Relaxed structures from a DFT study of these cases:
- off-center N on Si's site in MoSi2 (I4/mmm)
- interstitial N in MoSi2 (I4/mmm)
- off-center N on Mo's site in MoSi2 (I4/mmm)

They can include metastable forms and reference structures, such as a clean host or a free molecule. Learned potentials proposed many of the starting structures, and made any amorphous part.

A periodic cell (Mo75NSi150), relaxed in r2SCAN:
226
Lattice="-16.0086 0 0 0 16.0086 0 -8.0043 8.0043 -11.7282" pbc="T T T"
Mo -20.806 11.21 -11.726
Mo -11.211 11.21 -11.726
Mo -17.608 14.408 -11.726
Mo -14.409 14.408 -11.726
Mo -20.806 17.605 -11.726
Mo -11.211 17.605 -11.726
Mo -8.004 8.185 -11.622
Mo -8.004 20.63 -11.622
Si -22.401 9.637 -10.409
Si -19.212 9.608 -10.441
Si -16.009 9.602 -10.442
Si -12.805 9.608 -10.441
Si -9.616 9.637 -10.409
Si -22.41 12.809 -10.439
Si -19.209 12.808 -10.44
Si -16.009 12.804 -10.441
Si -12.808 12.808 -10.44
Si -9.607 12.809 -10.439
Si -22.41 16.006 -10.439
Si -19.209 16.008 -10.44
Si -16.009 16.011 -10.441
Si -12.808 16.008 -10.44
Si -9.607 16.006 -10.439
Si -22.401 19.178 -10.409
Si -19.212 19.207 -10.441
Si -16.009 19.214 -10.442
Si -12.805 19.207 -10.441
Si -9.616 19.178 -10.409
Si -22.437 22.412 -10.389
Si -19.226 22.412 -10.443
Si -16.009 22.412 -10.444
Si -12.791 22.412 -10.443
Si -9.581 22.412 -10.389
Si -20.82 8.007 -9.1
Si -17.614 8.001 -9.112
Si -14.403 8.001 -9.112
Si -11.197 8.007 -9.1
Si -8.004 8.03 -9.095
Si -20.809 11.213 -9.102
Si -17.61 11.204 -9.11
Si -14.407 11.204 -9.11
Si -11.208 11.213 -9.102
Si -8.004 11.219 -9.094
Si -20.811 14.408 -9.106
Si -17.609 14.408 -9.109
Si -14.408 14.408 -9.109
Si -11.207 14.408 -9.106
Si -8.004 14.408 -9.104
Si -20.809 17.603 -9.102
Si -17.61 17.612 -9.11
Si -14.407 17.612 -9.11
Si -11.208 17.603 -9.102
Si -8.004 17.596 -9.094
Si -20.82 20.808 -9.1
Si -17.614 20.815 -9.112
Si -14.403 20.815 -9.112
Si -11.197 20.808 -9.1
Si -8.004 20.786 -9.095
Mo -19.216 6.403 -7.822
Mo -16.009 6.403 -7.825
Mo -12.801 6.403 -7.822
Mo -9.605 6.403 -7.799
Mo -6.404 6.403 -7.799
Mo -19.213 9.602 -7.823
Mo -16.009 9.6 -7.826
Mo -12.804 9.602 -7.823
Mo -9.613 9.622 -7.801
Mo -6.395 9.622 -7.801
Mo -19.208 12.809 -7.818
Mo -16.009 12.803 -7.822
Mo -12.809 12.809 -7.818
Mo -9.608 12.812 -7.814
Mo -6.401 12.812 -7.814
Mo -19.208 16.006 -7.818
Mo -16.009 16.012 -7.822
Mo -12.809 16.006 -7.818
Mo -9.608 16.004 -7.814
Mo -6.401 16.004 -7.814
Mo -19.213 19.214 -7.823
Mo -16.009 19.216 -7.826
Mo -12.804 19.214 -7.823
Mo -9.613 19.193 -7.801
Mo -6.395 19.193 -7.801
Si -17.613 4.807 -6.537
Si -14.405 4.807 -6.537
Si -11.197 4.804 -6.528
Si -8.004 4.795 -6.523
Si -4.812 4.804 -6.528
Si -17.613 8 -6.537
Si -14.405 8 -6.537
Si -11.197 8.003 -6.528
Si -8.004 8.012 -6.523
Si -4.812 8.003 -6.528
Si -17.612 11.198 -6.541
Si -14.406 11.198 -6.541
Si -11.207 11.208 -6.527
Si -8.004 11.212 -6.523
Si -4.802 11.208 -6.527
Si -17.61 14.408 -6.537
Si -14.407 14.408 -6.537
Si -11.209 14.408 -6.529
Si -8.004 14.408 -6.526
Si -4.8 14.408 -6.529
Si -17.612 17.618 -6.541
Si -14.406 17.618 -6.541
Si -11.207 17.608 -6.527
Si -8.004 17.604 -6.523
Si -4.802 17.608 -6.527
Si -19.215 6.403 -5.199
Si -16.009 6.403 -5.203
Si -12.803 6.403 -5.199
Si -9.602 6.403 -5.193
Si -6.406 6.403 -5.193
Si -19.218 9.593 -5.207
Si -16.009 9.585 -5.213
Si -12.799 9.593 -5.207
Si -9.604 9.607 -5.193
Si -6.405 9.607 -5.193
Si -19.211 12.803 -5.203
Si -16.009 12.805 -5.219
Si -12.806 12.803 -5.203
Si -9.607 12.809 -5.194
Si -6.402 12.809 -5.194
Si -19.211 16.012 -5.203
Si -16.009 16.01 -5.219
Si -12.806 16.012 -5.203
Si -9.607 16.006 -5.194
Si -6.402 16.006 -5.194
Si -19.218 19.223 -5.207
Si -16.009 19.231 -5.213
Si -12.799 19.223 -5.207
Si -9.604 19.208 -5.193
Si -6.405 19.208 -5.193
Mo -17.612 4.808 -3.915
Mo -14.405 4.808 -3.915
Mo -11.204 4.803 -3.907
Mo -8.004 4.801 -3.903
Mo -4.804 4.803 -3.907
Mo -17.612 7.999 -3.915
Mo -14.405 7.999 -3.915
Mo -11.204 8.004 -3.907
Mo -8.004 8.006 -3.903
Mo -4.804 8.004 -3.907
Mo -17.623 11.179 -3.937
Mo -14.394 11.179 -3.937
Mo -11.205 11.203 -3.912
Mo -8.004 11.21 -3.904
Mo -4.804 11.203 -3.912
Mo -17.605 14.408 -3.904
Mo -14.412 14.408 -3.904
Mo -11.214 14.408 -3.907
Mo -8.004 14.408 -3.905
Mo -4.794 14.408 -3.907
Mo -17.623 17.637 -3.937
Mo -14.394 17.637 -3.937
Mo -11.205 17.612 -3.912
Mo -8.004 17.606 -3.904
Mo -4.804 17.612 -3.912
Si -16.009 12.684 -2.707
Si -16.009 16.132 -2.707
Si -16.009 3.219 -2.628
Si -12.804 3.212 -2.623
Si -9.605 3.201 -2.619
Si -6.404 3.201 -2.619
Si -3.205 3.212 -2.623
Si -16.009 6.403 -2.623
Si -12.804 6.403 -2.621
Si -9.603 6.403 -2.619
Si -6.405 6.403 -2.619
Si -3.205 6.403 -2.621
Si -16.009 9.588 -2.628
Si -12.804 9.595 -2.623
Si -9.605 9.606 -2.619
Si -6.404 9.606 -2.619
Si -3.205 9.595 -2.623
Si -12.805 12.777 -2.637
Si -9.608 12.807 -2.62
Si -6.401 12.807 -2.62
Si -3.203 12.777 -2.637
Si -12.805 16.039 -2.637
Si -9.608 16.008 -2.62
Si -6.401 16.008 -2.62
Si -3.203 16.039 -2.637
Si -14.318 14.408 -1.37
Si -1.691 14.408 -1.37
Si -14.404 1.615 -1.296
Si -11.21 1.602 -1.286
Si -8.004 1.599 -1.287
Si -4.798 1.602 -1.286
Si -1.605 1.615 -1.296
Si -14.408 4.806 -1.289
Si -11.203 4.804 -1.288
Si -8.004 4.802 -1.287
Si -4.805 4.804 -1.288
Si -1.601 4.806 -1.289
Si -14.408 8 -1.289
Si -11.203 8.003 -1.288
Si -8.004 8.005 -1.287
Si -4.805 8.003 -1.288
Si -1.601 8 -1.289
Si -14.404 11.192 -1.296
Si -11.21 11.205 -1.286
Si -8.004 11.208 -1.287
Si -4.798 11.205 -1.286
Si -1.605 11.192 -1.296
Si -11.215 14.408 -1.287
Si -8.004 14.408 -1.288
Si -4.793 14.408 -1.287
N -16.009 14.408 -0.903
Mo -16.009 3.228 -0.009
Mo -9.605 3.2 0
Mo -6.404 3.2 0
Mo -12.805 6.403 0.001
Mo -3.204 6.403 0.001
Mo 0 6.403 0.001
Mo -16.009 9.579 -0.009
Mo -9.605 9.607 0
Mo -6.404 9.607 0
Mo -12.829 12.811 -0.009
Mo -9.612 12.808 -0.001
Mo -6.397 12.808 -0.001
Mo -3.18 12.811 -0.009
Mo -12.829 16.004 -0.009
Mo -9.612 16.007 -0.001
Mo -6.397 16.007 -0.001
Mo -3.18 16.004 -0.009

A periodic cell (Mo74NSi150), relaxed in r2SCAN:
225
Lattice="-16.0086 0 0 0 16.0086 0 -8.0043 8.0043 -11.7282" pbc="T T T"
Mo -20.78 8.004 -11.705
Mo -17.613 8.005 -11.724
Mo -14.391 8.003 -11.726
Mo -20.806 11.211 -11.719
Mo -11.216 11.216 -11.708
Mo -8.004 11.237 -11.705
Mo -8.004 14.404 -11.724
Mo -8.005 17.626 -11.726
Mo -20.801 20.801 -11.708
Mo -11.224 20.793 -11.723
Mo -8.018 20.814 -11.718
Mo -11.204 23.999 -11.718
Si -16.01 16.007 -10.451
Si -9.535 22.482 -10.476
Si -22.443 9.574 -10.449
Si -19.211 9.615 -10.431
Si -16.007 9.603 -10.439
Si -12.799 9.612 -10.434
Si -9.577 9.587 -10.448
Si -22.402 12.806 -10.431
Si -19.221 12.796 -10.446
Si -16.007 12.803 -10.445
Si -12.79 12.791 -10.447
Si -9.612 12.806 -10.432
Si -22.414 16.01 -10.439
Si -19.214 16.01 -10.445
Si -12.804 16.005 -10.445
Si -9.602 16.009 -10.439
Si -22.405 19.218 -10.434
Si -19.227 19.227 -10.447
Si -16.012 19.213 -10.445
Si -12.814 19.204 -10.439
Si -9.615 19.212 -10.431
Si -22.43 22.441 -10.448
Si -19.211 22.406 -10.432
Si -16.008 22.415 -10.439
Si -12.805 22.402 -10.431
Si -20.801 8.007 -9.105
Si -17.612 8.005 -9.104
Si -14.403 8.005 -9.104
Si -11.207 7.999 -9.107
Si -8.003 8.005 -9.107
Si -20.824 11.193 -9.11
Si -17.609 11.206 -9.108
Si -14.405 11.206 -9.108
Si -11.192 11.195 -9.109
Si -8.002 11.216 -9.105
Si -20.811 14.408 -9.108
Si -17.612 14.405 -9.117
Si -14.403 14.403 -9.117
Si -11.205 14.407 -9.108
Si -8.004 14.405 -9.104
Si -20.811 17.612 -9.108
Si -17.614 17.614 -9.117
Si -14.408 17.609 -9.116
Si -11.205 17.61 -9.108
Si -8.003 17.615 -9.104
Si -20.822 20.825 -9.109
Si -17.61 20.812 -9.108
Si -14.407 20.812 -9.108
Si -11.186 20.831 -9.114
Si -8.01 20.81 -9.107
Mo -19.207 6.402 -7.807
Mo -16.007 6.404 -7.817
Mo -12.807 6.403 -7.813
Mo -9.602 6.407 -7.817
Mo -6.406 6.407 -7.818
Mo -19.207 9.608 -7.809
Mo -16.007 9.606 -7.816
Mo -12.806 9.606 -7.811
Mo -9.601 9.603 -7.818
Mo -6.406 9.602 -7.819
Mo -19.211 12.806 -7.821
Mo -16.009 12.807 -7.824
Mo -12.805 12.806 -7.82
Mo -9.606 12.811 -7.807
Mo -6.401 12.81 -7.809
Mo -19.21 16.009 -7.824
Mo -16.01 16.008 -7.84
Mo -12.805 16.008 -7.829
Mo -9.604 16.01 -7.817
Mo -6.403 16.01 -7.816
Mo -19.211 19.212 -7.82
Mo -16.009 19.212 -7.829
Mo -12.802 19.215 -7.825
Mo -9.606 19.211 -7.813
Mo -6.403 19.211 -7.811
Si -14.395 17.622 -6.551
Si -17.609 4.803 -6.53
Si -14.407 4.804 -6.532
Si -11.203 4.806 -6.531
Si -8.003 4.798 -6.525
Si -4.801 4.803 -6.528
Si -17.607 8.004 -6.526
Si -14.407 8.005 -6.526
Si -11.21 8.005 -6.525
Si -8.005 8.004 -6.535
Si -4.796 8.004 -6.526
Si -17.608 11.206 -6.53
Si -14.406 11.207 -6.53
Si -11.206 11.207 -6.528
Si -8.005 11.212 -6.526
Si -4.804 11.205 -6.53
Si -17.618 14.399 -6.545
Si -14.396 14.399 -6.544
Si -11.206 14.409 -6.53
Si -8.004 14.41 -6.526
Si -4.803 14.409 -6.53
Si -17.618 17.621 -6.544
Si -11.204 17.61 -6.532
Si -8.004 17.61 -6.526
Si -4.802 17.611 -6.53
Si -15.999 16.018 -5.309
Si -19.206 6.399 -5.191
Si -16.007 6.4 -5.193
Si -12.808 6.401 -5.192
Si -9.606 6.402 -5.194
Si -6.401 6.4 -5.193
Si -19.206 9.607 -5.193
Si -16.007 9.608 -5.193
Si -12.808 9.609 -5.192
Si -9.608 9.608 -5.193
Si -6.404 9.604 -5.195
Si -19.217 12.8 -5.202
Si -16.009 12.804 -5.202
Si -12.802 12.805 -5.195
Si -9.61 12.811 -5.191
Si -6.401 12.811 -5.193
Si -19.214 16.008 -5.202
Si -12.801 16.013 -5.206
Si -9.608 16.01 -5.193
Si -6.401 16.01 -5.193
Si -19.212 19.215 -5.195
Si -16.004 19.216 -5.206
Si -12.799 19.218 -5.205
Si -9.608 19.209 -5.192
Si -6.399 19.209 -5.192
Mo -14.388 17.629 -3.963
Mo -17.604 4.795 -3.907
Mo -14.407 4.8 -3.909
Mo -11.208 4.801 -3.904
Mo -8.003 4.802 -3.909
Mo -4.796 4.797 -3.902
Mo -17.606 8.004 -3.905
Mo -14.409 8.006 -3.906
Mo -11.207 8.006 -3.909
Mo -8.005 8.004 -3.912
Mo -4.802 8.003 -3.909
Mo -17.61 11.211 -3.908
Mo -14.411 11.215 -3.906
Mo -11.212 11.212 -3.902
Mo -8.006 11.207 -3.909
Mo -4.804 11.204 -3.907
Mo -17.615 14.402 -3.921
Mo -14.408 14.409 -3.935
Mo -11.214 14.413 -3.907
Mo -8.004 14.411 -3.905
Mo -4.797 14.408 -3.908
Mo -17.608 17.609 -3.935
Mo -11.209 17.61 -3.909
Mo -8.002 17.609 -3.906
Mo -4.794 17.606 -3.906
Si -16.01 16.007 -2.931
Si -16.008 3.168 -2.597
Si -12.825 3.184 -2.613
Si -9.608 3.197 -2.618
Si -6.396 3.196 -2.616
Si -3.167 3.173 -2.598
Si -16.008 6.396 -2.617
Si -12.811 6.401 -2.618
Si -9.607 6.401 -2.62
Si -6.4 6.4 -2.62
Si -3.195 6.396 -2.617
Si -16.005 9.613 -2.618
Si -12.813 9.613 -2.616
Si -9.609 9.608 -2.62
Si -6.404 9.604 -2.621
Si -3.2 9.602 -2.619
Si -15.982 12.84 -2.6
Si -12.835 12.841 -2.598
Si -9.612 12.814 -2.617
Si -6.407 12.808 -2.619
Si -3.213 12.796 -2.625
Si -12.84 16.009 -2.597
Si -9.612 16.009 -2.617
Si -6.395 16.012 -2.618
Si -3.168 16.035 -2.6
Si -11.218 1.604 -1.286
Si -8.002 1.598 -1.285
Si -4.774 1.607 -1.282
Si -14.404 4.791 -1.286
Si -11.21 4.798 -1.285
Si -8.003 4.798 -1.288
Si -4.796 4.796 -1.284
Si -1.604 4.778 -1.285
Si -14.41 8.006 -1.285
Si -11.211 8.006 -1.288
Si -8.006 8.002 -1.29
Si -4.8 8 -1.288
Si -1.597 8.003 -1.286
Si -14.401 11.235 -1.282
Si -11.212 11.213 -1.284
Si -8.008 11.209 -1.288
Si -4.804 11.205 -1.284
Si -1.606 11.207 -1.291
Si -1.685 14.323 -1.263
Si -11.23 14.405 -1.285
Si -8.006 14.411 -1.286
Si -4.802 14.402 -1.291
Si -1.361 1.365 -1.162
Si -14.507 1.502 -1.24
Si -14.643 14.647 -1.162
N -15.836 16.181 -1.218
Mo -9.602 3.2 0
Mo -6.406 3.197 0
Mo -12.809 6.407 0
Mo -9.606 6.402 -0.003
Mo -6.402 6.401 -0.003
Mo -3.197 6.407 0
Mo -12.812 9.602 0
Mo -9.608 9.606 -0.003
Mo -6.405 9.603 -0.004
Mo -3.201 9.602 0
Mo -9.602 12.812 0
Mo -6.407 12.807 0

A periodic cell (Mo74NSi150), relaxed in r2SCAN:
225
Lattice="-16.0086 0 0 0 16.0086 0 -8.0043 8.0043 -11.7282" pbc="T T T"
Mo -20.762 8.004 -11.7
Mo -17.607 8.004 -11.723
Mo -14.391 8.004 -11.726
Mo -11.209 8.004 -11.721
Mo -20.803 11.213 -11.713
Mo -11.217 11.215 -11.723
Mo -8.015 11.221 -11.714
Mo -8.004 14.397 -11.725
Mo -8.004 17.62 -11.725
Mo -20.803 20.805 -11.713
Mo -11.217 20.802 -11.723
Mo -8.015 20.796 -11.714
Si -9.536 9.538 -10.474
Si -22.435 9.572 -10.451
Si -22.435 22.445 -10.451
Si -9.536 22.479 -10.474
Si -19.208 9.613 -10.43
Si -16.007 9.603 -10.439
Si -12.804 9.614 -10.432
Si -22.403 12.801 -10.433
Si -19.224 12.792 -10.447
Si -16.01 12.804 -10.444
Si -12.806 12.807 -10.441
Si -9.613 12.805 -10.432
Si -22.414 16.009 -10.439
Si -19.214 16.009 -10.445
Si -16.01 16.009 -10.45
Si -12.804 16.009 -10.445
Si -9.602 16.009 -10.44
Si -22.403 19.216 -10.433
Si -19.224 19.225 -10.447
Si -16.01 19.213 -10.444
Si -12.806 19.21 -10.441
Si -9.613 19.213 -10.432
Si -19.208 22.404 -10.43
Si -16.007 22.414 -10.439
Si -12.804 22.403 -10.432
Si -20.797 8.004 -9.104
Si -17.611 8.004 -9.103
Si -14.403 8.004 -9.104
Si -11.206 8.004 -9.108
Si -8 8.004 -9.107
Si -20.822 11.192 -9.11
Si -17.609 11.206 -9.107
Si -14.406 11.206 -9.107
Si -11.186 11.187 -9.114
Si -8.007 11.21 -9.108
Si -20.811 14.406 -9.108
Si -17.613 14.405 -9.116
Si -14.406 14.406 -9.114
Si -11.205 14.407 -9.108
Si -8.004 14.403 -9.105
Si -20.811 17.611 -9.108
Si -17.613 17.613 -9.116
Si -14.406 17.611 -9.114
Si -11.205 17.611 -9.108
Si -8.004 17.614 -9.105
Si -20.822 20.825 -9.11
Si -17.609 20.811 -9.107
Si -14.406 20.811 -9.107
Si -11.186 20.83 -9.114
Si -8.007 20.807 -9.108
Mo -19.205 6.401 -7.807
Mo -16.006 6.403 -7.816
Mo -12.806 6.403 -7.813
Mo -9.601 6.407 -7.819
Mo -6.405 6.407 -7.82
Mo -19.205 9.608 -7.807
Mo -16.006 9.605 -7.816
Mo -12.806 9.606 -7.813
Mo -9.601 9.602 -7.819
Mo -6.405 9.601 -7.82
Mo -19.211 12.806 -7.82
Mo -16.009 12.807 -7.826
Mo -12.803 12.804 -7.824
Mo -9.606 12.808 -7.812
Mo -6.402 12.807 -7.811
Mo -19.21 16.009 -7.823
Mo -16.01 16.009 -7.838
Mo -12.804 16.009 -7.829
Mo -9.604 16.009 -7.818
Mo -6.403 16.009 -7.817
Mo -19.211 19.211 -7.82
Mo -16.009 19.211 -7.826
Mo -12.803 19.214 -7.824
Mo -9.606 19.209 -7.812
Mo -6.402 19.21 -7.811
Si -17.607 4.802 -6.529
Si -14.406 4.802 -6.531
Si -11.204 4.804 -6.531
Si -8.004 4.798 -6.527
Si -4.802 4.804 -6.53
Si -17.606 8.004 -6.525
Si -14.407 8.004 -6.526
Si -11.21 8.004 -6.526
Si -8.005 8.004 -6.535
Si -4.795 8.004 -6.526
Si -17.607 11.206 -6.529
Si -14.406 11.206 -6.531
Si -11.204 11.205 -6.531
Si -8.004 11.21 -6.527
Si -4.802 11.205 -6.53
Si -17.616 14.4 -6.543
Si -14.396 14.398 -6.546
Si -11.205 14.408 -6.532
Si -8.005 14.408 -6.527
Si -4.803 14.407 -6.531
Si -17.616 17.617 -6.543
Si -14.396 17.619 -6.546
Si -11.205 17.609 -6.532
Si -8.005 17.609 -6.527
Si -4.803 17.61 -6.531
Si -15.994 16.009 -5.292
Si -19.205 6.4 -5.192
Si -16.006 6.4 -5.193
Si -12.807 6.4 -5.192
Si -9.608 6.401 -5.195
Si -6.403 6.403 -5.195
Si -19.205 9.609 -5.192
Si -16.006 9.609 -5.193
Si -12.807 9.609 -5.192
Si -9.608 9.607 -5.195
Si -6.403 9.606 -5.195
Si -19.215 12.801 -5.198
Si -16.006 12.805 -5.202
Si -12.802 12.804 -5.199
Si -9.609 12.809 -5.193
Si -6.401 12.808 -5.194
Si -19.214 16.009 -5.202
Si -12.801 16.009 -5.205
Si -9.608 16.009 -5.194
Si -6.402 16.009 -5.194
Si -19.215 19.216 -5.198
Si -16.006 19.212 -5.202
Si -12.802 19.213 -5.199
Si -9.609 19.208 -5.193
Si -6.401 19.209 -5.194
Mo -14.397 14.398 -3.951
Mo -14.397 17.619 -3.951
Mo -17.607 4.796 -3.907
Mo -14.408 4.797 -3.907
Mo -11.209 4.798 -3.904
Mo -8.004 4.802 -3.909
Mo -4.801 4.801 -3.905
Mo -17.606 8.004 -3.905
Mo -14.408 8.004 -3.906
Mo -11.206 8.004 -3.909
Mo -8.005 8.004 -3.913
Mo -4.801 8.004 -3.909
Mo -17.607 11.213 -3.907
Mo -14.408 11.212 -3.907
Mo -11.209 11.21 -3.904
Mo -8.004 11.206 -3.909
Mo -4.801 11.207 -3.905
Mo -17.614 14.407 -3.922
Mo -11.209 14.41 -3.909
Mo -8.003 14.409 -3.907
Mo -4.798 14.408 -3.908
Mo -17.614 17.61 -3.922
Mo -11.209 17.607 -3.909
Mo -8.003 17.608 -3.907
Mo -4.798 17.609 -3.908
Si -16.032 16.009 -2.891
Si -15.983 3.165 -2.597
Si -12.831 3.171 -2.605
Si -9.61 3.196 -2.618
Si -6.404 3.2 -2.619
Si -3.195 3.198 -2.614
Si -16.005 6.396 -2.618
Si -12.812 6.397 -2.617
Si -9.609 6.401 -2.62
Si -6.403 6.402 -2.621
Si -3.198 6.403 -2.619
Si -16.005 9.613 -2.618
Si -12.812 9.611 -2.617
Si -9.609 9.608 -2.62
Si -6.403 9.606 -2.621
Si -3.198 9.606 -2.619
Si -15.983 12.844 -2.597
Si -12.831 12.838 -2.605
Si -9.61 12.812 -2.618
Si -6.404 12.808 -2.619
Si -3.195 12.811 -2.614
Si -12.837 16.009 -2.597
Si -9.611 16.009 -2.617
Si -6.399 16.009 -2.619
Si -3.181 16.009 -2.605
Si -11.22 1.603 -1.285
Si -8.005 1.598 -1.286
Si -4.797 1.607 -1.288
Si -14.402 4.781 -1.283
Si -11.211 4.796 -1.285
Si -8.006 4.8 -1.288
Si -4.799 4.799 -1.284
Si -1.603 4.795 -1.291
Si -14.41 8.004 -1.285
Si -11.211 8.004 -1.288
Si -8.007 8.004 -1.29
Si -4.801 8.004 -1.288
Si -1.597 8.004 -1.286
Si -14.402 11.227 -1.283
Si -11.211 11.212 -1.285
Si -8.006 11.209 -1.288
Si -4.799 11.209 -1.284
Si -1.603 11.213 -1.291
Si -11.22 14.406 -1.285
Si -8.005 14.41 -1.286
Si -4.797 14.401 -1.288
Si -14.574 1.422 -1.204
Si -1.613 1.607 -1.238
Si -1.613 14.402 -1.238
Si -14.574 14.586 -1.204
N -15.761 16.009 -1.197
Mo -9.6 3.199 0
Mo -6.406 3.2 0.001
Mo -12.81 6.406 0
Mo -9.607 6.402 -0.003
Mo -6.404 6.403 -0.003
Mo -3.2 6.406 0
Mo -12.81 9.602 0
Mo -9.607 9.606 -0.003
Mo -6.404 9.605 -0.003
Mo -3.2 9.603 0
Mo -9.6 12.809 0
Mo -6.406 12.808 0.001
